Relaxed crystal structures

Hf2Cu (I4/mmm), relaxed in PBE:
{"group": "I4/mmm", "cell": {"a": 3.181, "c": 11.192}, "sites": [["Hf", "4e", 0, 0, 0.3436], ["Cu", "2a", 0, 0, 0]]}

HfCu (Pm-3m), relaxed in PBE:
{"group": "Pm-3m", "cell": {"a": 3.244}, "sites": [["Hf", "1a", 0, 0, 0], ["Cu", "1b", 0.5, 0.5, 0.5]]}

HfCuSn (P63mc), relaxed in PBE:
{"group": "P6_3mc", "cell": {"a": 4.491, "c": 6.435}, "sites": [["Hf", "2a", 0, 0, 0], ["Cu", "2b", "1/3", "2/3", 0.3104], ["Sn", "2b", "1/3", "2/3", 0.7443]]}

ScHfCu (I4mm), relaxed in PBE:
{"group": "I4mm", "cell": {"a": 3.188, "c": 11.334}, "sites": [["Cu", "2a", 0, 0, 0], ["Hf", "2a", 0, 0, 0.3532], ["Sc", "2a", 0, 0, 0.6593]]}

HfCu (P4/nmm), no spin, relaxed in PBE:
{"group": "P4/nmm", "origin": 2, "cell": {"a": 3.279, "c": 6.353}, "sites": [["Cu", "2c", 0.25, 0.25, 0.0984], ["Hf", "2c", 0.25, 0.25, 0.6571]]}

HfCu (P21/m), relaxed in PBE:
{"group": "P2_1/m", "cell": {"a": 3.241, "b": 4.15, "c": 5.288, "beta": 104.62}, "sites": [["Hf", "2e", 0.1468, 0.25, 0.3052], ["Cu", "2e", 0.4324, 0.25, 0.854]]}

Hf2PdCu (Amm2), relaxed in PBE:
{"group": "Amm2", "cell": {"a": 4.303, "b": 3.289, "c": 10.22}, "sites": [["Hf", "2a", 0, 0, 0], ["Hf", "2b", 0.5, 0, 0.2969], ["Pd", "2a", 0, 0, 0.726], ["Cu", "2b", 0.5, 0, 0.5653]]}

Hf2NiCu (Amm2), relaxed in PBE:
{"group": "Amm2", "cell": {"a": 4.134, "b": 3.272, "c": 9.941}, "sites": [["Hf", "2a", 0, 0, 0], ["Hf", "2b", 0.5, 0, 0.2888], ["Ni", "2a", 0, 0, 0.7243], ["Cu", "2b", 0.5, 0, 0.5669]]}

Hf2NiCu (Pm), no spin, relaxed in PBE:
{"group": "Pm", "cell": {"a": 3.286, "b": 4.146, "c": 5.085, "beta": 103.83}, "sites": [["Hf", "1a", 0.115, 0, 0.29], ["Cu", "1a", 0.426, 0, 0.8461], ["Hf", "1b", 0.8656, 0.5, 0.7187], ["Ni", "1b", 0.5609, 0.5, 0.1635]]}

Hf2Zr2Cu (I4/mmm), no spin, relaxed in PBE:
{"group": "I4/mmm", "cell": {"a": 3.178, "c": 20.368}, "sites": [["Cu", "2a", 0, 0, 0], ["Hf", "4e", 0, 0, 0.4149], ["Zr", "4e", 0, 0, 0.1923]]}

Hf2CoCu (Fm-3m), relaxed in PBE:
{"group": "Fm-3m", "cell": {"a": 6.4}, "sites": [["Hf", "8c", 0.25, 0.25, 0.25], ["Cu", "4a", 0, 0, 0], ["Co", "4b", 0.5, 0.5, 0.5]]}

Hf2NiCu (P21/m), no spin, relaxed in PBE:
{"group": "P2_1/m", "cell": {"a": 3.259, "b": 4.175, "c": 10.191, "beta": 103.79}, "sites": [["Hf", "2e", 0.1366, 0.25, 0.1529], ["Hf", "2e", 0.121, 0.25, 0.6357], ["Cu", "2e", 0.4329, 0.25, 0.922], ["Ni", "2e", 0.4318, 0.25, 0.4193]]}

MgHfCu (P4/nmm), relaxed in PBE:
{"group": "P4/nmm", "origin": 2, "cell": {"a": 3.208, "c": 10.812}, "sites": [["Hf", "2c", 0.25, 0.25, 0.0962], ["Cu", "2c", 0.25, 0.25, 0.7492], ["Mg", "2c", 0.25, 0.25, 0.3969]]}
